Relaxed surfaces of AgCd7Mg8Te16 (Pm)

Miller indices refer to the conventional cell with roughly a = 8.0 Å, b = 9.2 Å, c = 15.0 Å, beta = 90.0°. A slab's termination, or an adsorbate's site, needn't be the most stable one. Unless it was free, the lattice is the bulk crystal's, which may come from another functional.

A (100) slab (2 Ag, 14 Cd, 16 Mg and 32 Te atoms), relaxed in RPBE with the first 32 atoms held:
64
Lattice="9.3482 0 0 0 15.4181 0 0 0 27.9624" pbc="T T F"
Te 0 3.089 5.737
Te 4.674 3.104 5.765
Te 0 10.861 5.782
Te 4.674 10.865 5.774
Ag 0 0.524 6.631
Cd 4.674 0.489 6.63
Cd 0 8.242 6.614
Cd 4.674 8.248 6.617
Mg 2.309 3.783 7.215
Mg 7.039 3.783 7.215
Mg 2.339 11.555 7.24
Mg 7.009 11.555 7.24
Te 2.338 6.748 7.322
Te 7.01 6.748 7.322
Te 2.294 14.481 7.326
Te 7.054 14.481 7.326
Mg 2.313 0.031 10.004
Mg 7.036 0.031 10.004
Te 2.327 2.888 9.953
Te 7.021 2.888 9.953
Mg 2.338 7.733 10.008
Mg 7.01 7.733 10.008
Te 2.335 10.59 9.97
Te 7.013 10.59 9.97
Cd 4.674 3.87 11.343
Te 0 6.803 11.328
Te 4.674 6.788 11.33
Cd 4.674 11.603 11.349
Te 4.674 14.513 11.328
Cd 0 3.889 11.393
Cd 0 11.637 11.35
Te 0 14.519 11.368
Ag 0 0.002 14.093
Te 0 2.881 14.076
Te 4.674 2.918 14.082
Cd 0 7.725 14.088
Cd 4.674 7.713 14.087
Te 0 10.641 14.084
Te 4.674 10.637 14.087
Cd 4.674 15.409 14.098
Mg 2.315 3.871 15.36
Mg 7.033 3.871 15.36
Mg 2.337 11.592 15.396
Mg 7.011 11.592 15.396
Te 2.336 6.737 15.504
Te 7.013 6.737 15.504
Te 2.307 14.444 15.488
Te 7.041 14.444 15.488
Te 2.336 2.904 18.066
Te 7.012 2.904 18.066
Te 2.337 10.606 18.089
Te 7.012 10.606 18.089
Mg 2.337 7.659 18.24
Mg 7.012 7.659 18.24
Mg 2.332 15.377 18.21
Mg 7.016 15.377 18.21
Cd 0 4.381 18.803
Cd 4.674 4.381 18.799
Cd 0 12.091 18.811
Cd 4.674 12.092 18.803
Te 0 6.984 19.698
Te 4.674 6.984 19.695
Te 0 14.703 19.68
Te 4.674 14.706 19.673

A (100) slab with Cl added as an adsorbate (2 Ag, 14 Cd, 1 Cl, 16 Mg and 32 Te atoms), relaxed in RPBE with the first 32 atoms held:
65
Lattice="9.3482 0 0 0 15.4181 0 0 0 27.9624" pbc="T T F"
Te 0 6.978 5.799
Te 4.674 6.976 5.802
Te 0 14.693 5.809
Te 4.674 14.698 5.825
Cd 0 12.074 6.645
Cd 0 4.364 6.65
Cd 4.674 4.364 6.66
Cd 4.674 12.076 6.656
Mg 2.336 7.635 7.264
Mg 7.012 7.635 7.264
Mg 2.329 15.353 7.29
Mg 7.019 15.353 7.29
Te 2.336 2.883 7.376
Te 7.013 2.883 7.376
Te 2.337 10.586 7.353
Te 7.012 10.586 7.353
Te 2.337 6.73 10.007
Te 7.011 6.73 10.007
Mg 2.337 11.587 10.033
Mg 7.012 11.587 10.033
Te 2.299 14.436 10.019
Te 7.049 14.436 10.019
Mg 2.308 3.87 10.065
Mg 7.04 3.87 10.065
Ag 0 0.034 11.383
Cd 4.674 0.023 11.37
Te 0 2.892 11.379
Te 4.674 2.932 11.369
Cd 0 7.747 11.392
Cd 4.674 7.74 11.393
Te 0 10.653 11.372
Te 4.674 10.652 11.37
Cd 4.661 3.849 14.1
Cd 0.05 3.886 14.066
Te 0.032 6.798 14.141
Te 4.689 6.771 14.124
Cd 0.01 11.637 14.131
Cd 4.665 11.607 14.126
Te 0.011 14.516 14.092
Te 4.623 14.518 14.144
Mg 2.374 7.794 15.384
Mg 7.025 7.762 15.381
Mg 7.026 15.352 15.417
Te 7.031 2.838 15.451
Te 7.01 10.591 15.524
Mg 2.271 15.384 15.539
Te 2.375 2.875 15.633
Te 2.338 10.631 15.576
Mg 6.939 3.932 18
Te 2.422 6.764 18.078
Te 7.009 6.783 18.097
Te 6.949 14.336 18.059
Mg 2.734 3.92 18.23
Mg 6.996 11.471 18.271
Mg 2.307 11.614 18.307
Te 2.096 14.54 18.267
Cd 4.604 0.218 18.919
Cd 0.053 8.186 18.877
Cd 4.689 8.293 18.883
Ag 9.08 0.446 19.055
Te 9.337 10.782 19.743
Te 4.652 10.875 19.767
Te 5.132 2.754 20.078
Te 8.014 2.739 20.232
Cl 1.816 3.225 20.222

A (100) slab with Cl added as an adsorbate (2 Ag, 14 Cd, 1 Cl, 16 Mg and 32 Te atoms), relaxed in RPBE with the first 32 atoms held:
65
Lattice="9.3482 0 0 0 15.4181 0 0 0 27.9624" pbc="T T F"
Te 0 3.089 5.737
Te 4.674 3.104 5.765
Te 0 10.861 5.782
Te 4.674 10.865 5.774
Ag 0 0.524 6.631
Cd 4.674 0.489 6.63
Cd 0 8.242 6.614
Cd 4.674 8.248 6.617
Mg 2.309 3.783 7.215
Mg 7.039 3.783 7.215
Mg 2.339 11.555 7.24
Mg 7.009 11.555 7.24
Te 2.338 6.748 7.322
Te 7.01 6.748 7.322
Te 2.294 14.481 7.326
Te 7.054 14.481 7.326
Mg 2.313 0.031 10.004
Mg 7.036 0.031 10.004
Te 2.327 2.888 9.953
Te 7.021 2.888 9.953
Mg 2.338 7.733 10.008
Mg 7.01 7.733 10.008
Te 2.335 10.59 9.97
Te 7.013 10.59 9.97
Cd 4.674 3.87 11.343
Te 0 6.803 11.328
Te 4.674 6.788 11.33
Cd 4.674 11.603 11.349
Te 4.674 14.513 11.328
Cd 0 3.889 11.393
Cd 0 11.637 11.35
Te 0 14.519 11.368
Ag 9.328 0.037 14.047
Te 4.673 2.919 14.097
Te 9.325 2.906 14.094
Cd 0 7.732 14.071
Cd 4.67 7.724 14.069
Te 4.704 10.641 14.111
Te 9.324 10.645 14.116
Cd 4.67 15.402 14.078
Mg 2.3 3.872 15.296
Mg 7.027 3.953 15.279
Mg 2.344 11.599 15.321
Te 2.337 6.713 15.505
Te 7.006 6.797 15.543
Mg 7.011 11.601 15.457
Te 2.301 14.429 15.479
Te 7.022 14.441 15.522
Mg 6.935 0.178 17.993
Te 6.988 2.983 18.027
Te 2.363 10.418 17.953
Mg 2.372 15.408 18.048
Te 2.337 2.871 18.067
Mg 2.338 7.528 18.242
Te 7.044 10.68 18.239
Mg 7.012 7.671 18.276
Cd 0.017 4.348 18.85
Cd 4.637 4.377 18.857
Cd 0.177 11.866 19.003
Cd 4.563 11.861 18.982
Te 9.347 6.942 19.742
Te 4.675 6.967 19.753
Cl 7.078 14.685 20.1
Te 0.962 14.257 20.278
Te 3.837 14.266 20.257

A (100) slab (2 Ag, 14 Cd, 16 Mg and 32 Te atoms), relaxed in RPBE with the first 32 atoms held:
64
Lattice="9.3482 0 0 0 15.4181 0 0 0 27.9624" pbc="T T F"
Te 0 6.978 5.799
Te 4.674 6.976 5.802
Te 0 14.693 5.809
Te 4.674 14.698 5.825
Cd 0 12.074 6.645
Cd 0 4.364 6.65
Cd 4.674 4.364 6.66
Cd 4.674 12.076 6.656
Mg 2.336 7.635 7.264
Mg 7.012 7.635 7.264
Mg 2.329 15.353 7.29
Mg 7.019 15.353 7.29
Te 2.336 2.883 7.376
Te 7.013 2.883 7.376
Te 2.337 10.586 7.353
Te 7.012 10.586 7.353
Te 2.337 6.73 10.007
Te 7.011 6.73 10.007
Mg 2.337 11.587 10.033
Mg 7.012 11.587 10.033
Te 2.299 14.436 10.019
Te 7.049 14.436 10.019
Mg 2.308 3.87 10.065
Mg 7.04 3.87 10.065
Ag 0 0.034 11.383
Cd 4.674 0.023 11.37
Te 0 2.892 11.379
Te 4.674 2.932 11.369
Cd 0 7.747 11.392
Cd 4.674 7.74 11.393
Te 0 10.653 11.372
Te 4.674 10.652 11.37
Cd 4.654 3.854 14.136
Cd 9.336 3.866 14.092
Te 4.659 6.785 14.125
Te 9.332 6.796 14.126
Cd 4.667 11.596 14.134
Cd 9.34 11.617 14.132
Te 4.67 14.512 14.124
Te 9.336 14.508 14.076
Mg 2.297 0.02 15.432
Mg 7.035 0.027 15.443
Mg 2.322 7.738 15.43
Mg 6.992 7.743 15.43
Te 2.311 2.887 15.539
Te 7.001 2.894 15.531
Te 2.329 10.601 15.538
Te 7.004 10.609 15.543
Te 2.314 6.753 18.123
Te 6.984 6.773 18.125
Te 2.288 14.482 18.119
Te 7.06 14.516 18.145
Mg 2.249 3.773 18.289
Mg 6.994 3.818 18.261
Mg 2.331 11.569 18.266
Mg 7.006 11.583 18.273
Cd 4.659 0.505 18.831
Ag 0.033 0.562 18.82
Cd 4.64 8.259 18.844
Cd 9.333 8.253 18.844
Te 4.639 3.112 19.718
Te 4.665 10.867 19.721
Te 9.341 10.86 19.718
Te 9.278 3.103 19.766
